Relaxed surfaces of AgBCdBeS4 (I-4)

Miller indices refer to the conventional cell with roughly a = 5.5 Å, c = 9.4 Å. A slab's termination, or an adsorbate's site, needn't be the most stable one. Unless it was free, the lattice is the bulk crystal's, which may come from another functional.

A (110) slab (3 Ag, 3 B, 3 Be, 3 Cd and 12 S atoms), relaxed in r2SCAN+rVV10 with the first 8 atoms held:
24
Lattice="6.0325 0 0 -1.0444 5.9414 0 0 0 24.7041" pbc="T T F"
S 0.638 2.47 11.079
Ag 0 0 11.324
B 2.494 2.971 11.324
S 2.666 4.886 11.568
S 3.179 2.076 12.901
Be 3.016 0 13.263
Cd -0.522 2.971 13.263
S -0.045 5.422 13.625
S 3.099 5.473 7.105
S 0.014 1.938 7.592
Ag 2.246 3.168 7.696
B 5.656 0.154 7.881
S -0.365 5.057 8.984
Cd 3.014 0.005 9.347
Be 5.502 2.95 9.349
S 3.503 2.436 9.775
S 3.131 5.41 14.929
B 4.975 5.934 15.213
S 0.23 1.918 15.439
Ag 2.661 2.914 15.36
Be 5.075 3.013 16.706
S -0.479 5.065 16.84
Cd 2.815 0.265 16.904
S 3.497 2.451 17.735

A (100) slab (4 Ag, 4 B, 4 Be, 4 Cd and 16 S atoms), relaxed in r2SCAN+rVV10:
32
Lattice="5.4855 0 0 0 9.2403 0 0 0 25.2047" pbc="T T F"
S 3.212 7.658 7.323
S 1.191 0.715 7.587
Cd 5.367 7.562 8.459
B 2.549 9.017 8.529
Ag 2.203 5.591 8.569
Be 0.154 1.836 8.88
S 3.821 1.113 9.376
S 0.931 3.636 9.735
S 1.743 8.122 10.059
S 4.244 5.789 10.275
Ag 5.237 0.051 11.204
Cd 2.599 2.38 11.206
B 5.461 4.629 11.171
Be 2.772 6.83 11.341
S 1.309 5.623 12.223
S 4.544 3.441 12.384
S 3.684 8.061 12.82
S 1.434 1.003 12.982
Be 5.456 2.209 13.864
B 2.767 0.009 14.034
Ag 2.992 4.671 14.001
Cd 0.144 7 13.998
S 3.984 1.168 14.929
S 1 3.502 15.146
S 1.812 8.257 15.47
S 4.407 5.733 15.829
Be 2.589 6.456 16.325
Ag 0.54 0.971 16.635
Cd 2.862 2.941 16.746
B 0.193 4.397 16.676
S 1.552 5.335 17.617
S 5.016 3.038 17.881

A (102) slab (6 Ag, 6 B, 6 Be, 6 Cd and 24 S atoms), relaxed in r2SCAN+rVV10 with the first 16 atoms held:
48
Lattice="5.4855 0 0 0 14.3438 0 0 0 23.7874" pbc="T T F"
S 4.031 12.234 10.734
S 4.543 1.283 11.041
B 0 2.976 11.053
Cd 0 6.562 11.053
S 3.685 8.327 11.148
Ag 0 10.148 11.053
Be 0 13.734 11.053
S 4.197 4.405 11.287
S 1.288 2.964 12.501
Ag 2.743 0.879 12.819
Be 2.743 4.464 12.819
S 1.801 6.357 12.808
B 2.743 8.05 12.819
Cd 2.743 11.636 12.819
S 0.942 13.401 12.915
S 1.454 9.479 13.054
S 4.097 2.129 7.023
S 4.524 5.451 7.307
S 3.574 12.459 7.522
S 4.134 8.459 7.696
Ag 5.231 0.078 7.8
Be 5.105 3.569 7.911
B 5.196 6.982 7.998
Cd 5.204 10.728 8.007
S 1.3 7.062 8.927
Cd 2.832 1.463 9.058
Ag 2.837 4.998 9.164
B 2.773 12.263 9.225
Be 2.711 8.651 9.28
S 1.813 10.529 9.272
S 0.974 3.267 9.418
S 1.471 13.69 9.484
S 4.048 8.048 14.277
Cd -0.001 2.368 14.58
S 4.522 11.458 14.622
B 0.006 13.126 14.625
S 3.696 4.163 14.683
Ag 0.05 6.024 14.738
Be 0.079 9.598 14.72
S 4.203 0.27 14.798
Be 2.436 0.418 15.723
B 2.379 3.902 15.955
Cd 2.335 7.527 16.031
Ag 2.463 11.058 16.009
S 1.181 13.256 16.108
S 1.752 2.239 16.445
S 0.804 9.316 16.597
S 1.527 5.26 16.76

A (101) slab (6 Ag, 6 B, 6 Be, 6 Cd and 24 S atoms), relaxed in r2SCAN+rVV10 with the first 18 atoms held:
48
Lattice="6.0325 0 0 -1.0444 9.7714 0 0 0 28.5508" pbc="T T F"
Ag 3.538 1.273 11.917
Ag 0 6.159 11.917
S 2.854 3.644 12.606
S -0.685 8.53 12.606
Cd 0.522 2.813 13.096
Cd 3.016 7.699 13.096
S 5.395 4.851 14.027
S 1.856 9.737 14.027
B 3.538 4.353 14.275
B 0 9.238 14.275
S 0.045 1.035 14.822
S 2.539 5.921 14.822
Be 4.061 1.007 15.455
Be 0.522 5.892 15.455
S 3.367 2.994 15.647
S -0.172 7.88 15.647
Ag 1.044 2.546 16.634
Ag 3.538 7.432 16.634
Ag 5.756 0.297 7.847
S 5.367 2.617 7.769
S 2.024 7.308 7.785
Cd -0.006 6.351 8.654
Cd 3.233 1.767 8.76
S 1.792 3.724 9.225
S 4.456 8.294 9.378
B 0 3.092 9.532
B 2.54 7.894 9.478
S 4.99 4.64 10.111
S 1.537 9.529 10.061
Be 2.95 4.643 10.72
Be -0.478 9.507 10.74
S -0.152 1.72 10.913
S 2.315 6.625 10.948
S 0.339 4.909 17.279
S 3.935 0.06 17.355
Cd 0.591 8.911 17.781
Cd 4.117 4.006 17.896
S 0.488 1.176 18.715
S 2.87 6.081 18.705
B 4.617 0.791 19.033
B 0.992 5.514 19.005
S -0.031 7.108 19.549
Be 1.65 2.581 19.604
Be 4.001 7.448 19.615
S 3.691 2.335 19.694
S 0.842 4.243 20.342
S 3.64 9.258 20.481
Ag 1.366 8.655 20.682
